Computed properties of CuAl2NSe2 (I-4m2)

CuAl2NSe2 was built from CuIn2PTe2 (I-4m2; itself a constructed crystal) by replacing In by Al, then replacing Te by Se, then replacing P by N.

r2SCAN: meta-GGA DFT (VASP), gave the structure
PBEsol: plane-wave DFT (VASP), relaxed for itself
PET-MAD-S 1.6: machine-learned potential, relaxed for itself

Computing times, on virtual CPUs of a shared AMD EPYC server
Method | k-points | One run
r2SCAN (VASP) | 7×7×7 | not given
r2SCAN (GPAW) | 7×7×7 | 13 min on 4 CPUs
PBEsol (VASP) | 7×7×7 | not given
MS-B86bl (VASP) | 7×7×7 | not given
HSE06 (VASP) | 4×4×4 | not given
PET-MAD-S 1.6 | n/a | under 1 s on 1 CPU
One run is the wall time to compute the 6-atom cell from scratch, at fixed geometry with those k-points, plus any analysis of its bands, orbitals and charges, which differs between methods. Semilocal runs correct the energies, forces and stresses of HSE06 (VASP) for a coarse k-mesh, and a single run's time leaves them out.

data_CuAl2NSe2
_symmetry_space_group_name_H-M 'I-4m2'
_symmetry_Int_Tables_number 119
_cell_length_a 3.595
_cell_length_b 3.595
_cell_length_c 15.818
_cell_angle_alpha 90
_cell_angle_beta 90
_cell_angle_gamma 90
loop_
_atom_site_label
_atom_site_fract_x
_atom_site_fract_y
_atom_site_fract_z
N1 0 0.5 0.25
Cu1 0 0 0
Al1 0 0 0.3059
Se1 0.5 0 0.0975

Al has 2 N at 2.00 and 2 Se at 2.36 Å; Cu has 4 Se at 2.37 Å.

At 0 K, PET-MAD-S 1.6 finds no imaginary vibration in a supercell of 24 atoms.

Property | Method and value
Formation energy (eV/atom) | r2SCAN gives −0.819, PBEsol gives −0.692, PET-MAD-S 1.6 gives −0.806
Volume per atom (Å³) | r2SCAN gives 17.04, PBEsol gives 16.91, PET-MAD-S 1.6 gives 16.98
Bulk modulus (GPa) | PET-MAD-S 1.6 gives 103

It has no band gap in r2SCAN.